Relaxed surfaces of Zr4N3 (P4/mmm)

Miller indices refer to the conventional cell with roughly a = 4.5 Å, c = 13.7 Å. A slab's termination, or an adsorbate's site, needn't be the most stable one. Unless it was free, the lattice is the bulk crystal's, which may come from another functional.

A (001) slab (9 N and 12 Zr atoms), relaxed in PBEsol with the first 7 atoms held:
21
Lattice="4.5438 0 0 0 4.5438 0 0 0 26.4467" pbc="T T F"
Zr 2.272 2.272 11.97
N 2.272 0 12.067
N 0 2.272 12.067
Zr 0 0 12.181
N 0 0 14.359
Zr 2.272 0 14.359
Zr 0 2.272 14.359
N 2.272 0 7.412
N 0 2.272 7.412
Zr 0 0 7.507
Zr 2.272 2.272 7.639
Zr 2.272 0 9.799
Zr 0 2.272 9.799
N 2.272 2.272 9.776
Zr 0 0 16.521
N 2.272 0 16.667
N 0 2.272 16.667
Zr 2.272 2.272 16.715
Zr 2.272 0 18.819
Zr 0 2.272 18.819
N 2.272 2.272 19.014

A (201) slab (45 N and 60 Zr atoms), relaxed in PBEsol with the first 39 atoms held:
105
Lattice="4.5438 0 0 0 27.8108 0 0 0 26.2069" pbc="T T F"
N 0 13.163 11.237
Zr 2.272 13.163 11.237
Zr 0 27.068 11.237
N 2.272 27.068 11.237
Zr 2.272 1.514 11.61
Zr 0 15.42 11.61
N 2.272 15.404 11.608
N 2.272 3.764 11.983
Zr 0 3.876 12.001
Zr 2.272 17.573 11.967
N 0 17.669 11.983
N 0 6.025 12.357
Zr 2.272 6.025 12.357
Zr 0 19.93 12.357
Zr 0 8.174 12.713
N 2.272 8.286 12.732
N 0 22.191 12.732
Zr 2.272 22.287 12.748
Zr 2.272 10.535 13.104
Zr 0 24.441 13.104
N 2.272 24.456 13.107
Zr 0 12.792 13.478
N 2.272 12.792 13.478
N 0 26.697 13.478
Zr 2.272 26.697 13.478
N 2.272 1.128 13.849
Zr 0 1.143 13.852
Zr 2.272 15.049 13.852
Zr 2.272 3.296 14.208
N 0 3.392 14.224
N 2.272 17.298 14.224
Zr 0 17.41 14.243
Zr 0 5.654 14.599
N 0 19.559 14.599
Zr 2.272 19.559 14.599
N 0 7.915 14.973
Zr 2.272 8.011 14.989
Zr 0 21.708 14.954
N 2.272 21.82 14.973
N 2.272 4.762 7.561
Zr 0 4.811 7.658
N 0 6.885 7.826
Zr 2.272 6.907 7.943
Zr 0 20.956 7.919
N 2.272 9.151 8.169
N 0 22.999 8.205
Zr 0 8.971 8.379
Zr 2.272 23.077 8.439
N 2.272 25.239 8.546
Zr 0 25.227 8.671
Zr 2.272 11.304 8.751
N 2.272 13.557 8.883
N 0 27.448 8.881
Zr 0 13.518 9.112
Zr 2.272 27.401 9.115
Zr 0 1.773 9.345
N 2.272 1.817 9.304
Zr 2.272 15.745 9.466
Zr 2.272 3.971 9.641
N 0 4.118 9.672
N 2.272 17.978 9.659
Zr 0 18.088 9.873
Zr 2.272 20.247 9.996
N 0 20.27 10.034
Zr 0 6.444 10.153
N 0 8.675 10.534
Zr 2.272 8.736 10.529
Zr 0 22.448 10.509
N 2.272 22.567 10.524
Zr 0 10.917 10.888
N 2.272 10.924 10.882
Zr 2.272 24.823 10.895
Zr 0 10.17 15.304
N 2.272 10.188 15.321
Zr 2.272 24.059 15.326
N 0 12.44 15.674
Zr 2.272 12.449 15.665
Zr 0 26.297 15.707
N 2.272 26.288 15.696
Zr 2.272 0.707 16.048
N 2.272 14.697 16.15
Zr 0 14.755 16.176
Zr 2.272 16.902 16.336
N 2.272 3.025 16.539
Zr 0 3.203 16.563
N 0 16.991 16.571
Zr 0 19.205 16.756
N 0 5.357 16.921
Zr 2.272 5.386 16.866
Zr 0 7.484 17.08
Zr 2.272 21.566 17.117
N 2.272 7.569 17.313
N 0 21.407 17.315
Zr 2.272 9.837 17.453
Zr 0 23.676 17.566
N 2.272 23.644 17.675
Zr 0 12.036 17.774
Zr 2.272 25.881 17.818
N 2.272 11.957 18.037
N 0 25.837 18.048
Zr 2.272 13.995 18.234
Zr 0 0.216 18.303
N 2.272 0.27 18.407
Zr 2.272 2.34 18.549
N 0 2.366 18.623

A (101) slab (27 N and 36 Zr atoms), relaxed in PBEsol with the first 24 atoms held:
63
Lattice="4.5438 0 0 0 14.4515 0 0 0 27.9387" pbc="T T F"
Zr 2.272 2.1 11.781
N 0 2.193 11.812
Zr 2.272 9.423 11.813
Zr 0 4.368 12.533
Zr 0 11.594 12.533
N 2.272 11.594 12.533
N 0 6.544 13.253
Zr 2.272 6.636 13.284
Zr 2.272 13.766 13.252
N 2.272 1.478 13.969
Zr 0 1.586 14.004
Zr 0 8.708 13.97
N 2.272 8.723 13.975
N 0 3.654 14.689
Zr 2.272 3.654 14.689
N 0 10.88 14.689
Zr 2.272 10.88 14.689
Zr 0 5.722 15.374
N 2.272 5.83 15.41
N 2.272 13.037 15.404
Zr 0 13.051 15.408
Zr 2.272 0.672 16.095
N 0 0.764 16.125
Zr 2.272 7.994 16.127
Zr 2.272 11.14 7.638
N 2.272 13.128 8.146
Zr 0 6.038 8.288
Zr 0 13.019 8.395
N 0 7.959 8.902
Zr 2.272 0.682 9.061
Zr 2.272 7.984 9.119
N 2.272 2.851 9.558
Zr 0 10.101 9.587
N 2.272 10.147 9.581
Zr 0 2.907 9.791
N 0 5.048 10.274
Zr 2.272 5.008 10.266
N 0 12.296 10.407
Zr 2.272 12.281 10.417
Zr 0 0.008 11.143
N 2.272 0.006 11.111
Zr 0 7.118 11.091
N 2.272 7.232 11.114
Zr 0 2.925 16.805
Zr 0 10.149 16.821
N 2.272 10.136 16.835
Zr 2.272 12.3 17.511
N 0 5.122 17.621
Zr 2.272 5.261 17.675
N 2.272 0.018 18.333
N 2.272 7.318 18.348
Zr 0 7.355 18.329
Zr 0 0.157 18.377
Zr 2.272 9.456 18.871
N 0 2.239 19.025
Zr 2.272 2.22 18.978
N 0 9.382 19.093
Zr 0 4.231 19.556
N 2.272 4.235 19.68
Zr 0 11.504 19.661
N 2.272 11.535 19.767
Zr 2.272 13.544 20.26
N 0 13.546 20.365
